Relaxed point defects in Zr3Al3C (Fd-3m)

Each is one defect in a periodic cell, named by the atoms that it adds and removes. Nearby atoms may have rearranged, and its site needn't be the most stable one. Unless it was free, the lattice is the bulk crystal's, which may come from another functional.

One interstitial P atom (Al36C12PZr36), relaxed in r2SCAN with the lattice free:
85
Lattice="-6.2164 0 6.2164 12.4444 -0.0128 0.0117 31.0919 18.6254 0.0101" pbc="T T T"
C 6.252 0.058 0.027
C 34.164 15.435 0.063
Al 2.563 0.57 0.515
Al 12.92 2.651 0.479
Al 21.243 6.729 0.487
Al 19.141 8.824 0.484
Al 27.473 12.898 0.496
Al 25.389 14.966 0.516
Zr 10.861 4.707 0.721
Zr 29.535 10.857 0.745
Zr 35.737 17.066 0.723
Zr 10.172 1.673 1.42
Zr 38.752 17.707 1.445
Zr 5.445 1.561 1.537
Zr 7.748 3.871 1.524
Zr 13.97 5.509 1.529
Zr 11.667 7.787 1.535
Zr 16.278 7.782 1.534
Zr 26.421 10.051 1.547
Zr 20.202 11.704 1.545
Zr 22.522 13.977 1.551
Zr 30.33 13.956 1.552
Zr 32.65 16.272 1.56
Zr 17.081 4.681 2.33
Zr 23.305 10.862 2.349
Zr 29.613 16.997 2.343
Al 0.523 0.57 2.555
Al 2.586 2.639 2.577
Al 19.144 6.729 2.585
Al 21.254 8.82 2.596
Al 25.37 12.898 2.599
Al 27.44 14.966 2.566
P 9.251 0.068 3.026
Al 3.117 0.027 3.109
C 6.172 3.17 3.064
Al 12.432 3.157 3.085
Al 9.31 6.234 3.085
C 15.526 6.232 3.085
Al 18.646 9.324 3.092
C 24.868 9.322 3.097
C 21.763 12.414 3.106
Al 27.972 12.378 3.098
C 31.153 15.435 3.074
Al 24.847 15.498 3.117
Al 9.809 3.607 3.584
Al 11.915 5.748 3.591
Al 16.039 9.81 3.598
Al 18.145 11.92 3.598
Al 34.695 16.025 3.605
Al 36.831 18.119 3.593
Zr 13.975 7.782 3.837
Zr 7.645 1.673 3.948
Zr 20.208 13.977 3.865
Zr 4.639 2.426 4.63
Zr 6.946 4.707 4.636
Zr 14.771 4.681 4.64
Zr 17.083 6.946 4.642
Zr 10.868 8.607 4.643
Zr 21.007 10.862 4.647
Zr 31.813 17.066 4.647
Zr -1.492 0.769 4.716
Zr 25.619 10.857 4.662
Zr 23.316 13.149 4.659
Zr 29.535 14.78 4.661
Zr 27.217 16.997 4.739
C 29.53 17.072 4.656
Zr 1.546 1.561 5.437
Zr 7.759 7.787 5.443
Zr 26.426 13.956 5.456
Al 11.93 3.62 5.705
Al 9.816 5.748 5.69
Al 18.14 9.807 5.699
Al 16.039 11.921 5.704
Al 24.38 16.019 5.722
Al 34.684 18.119 5.741
Al 6.199 0.024 6.191
C 3.073 3.17 6.164
Al 9.31 3.157 6.207
C 6.201 6.246 6.193
Al 12.422 6.225 6.198
Al 15.533 9.324 6.205
C 21.755 9.322 6.211
Al 18.654 12.386 6.213
C 24.865 12.405 6.208
Al 21.774 15.498 6.19
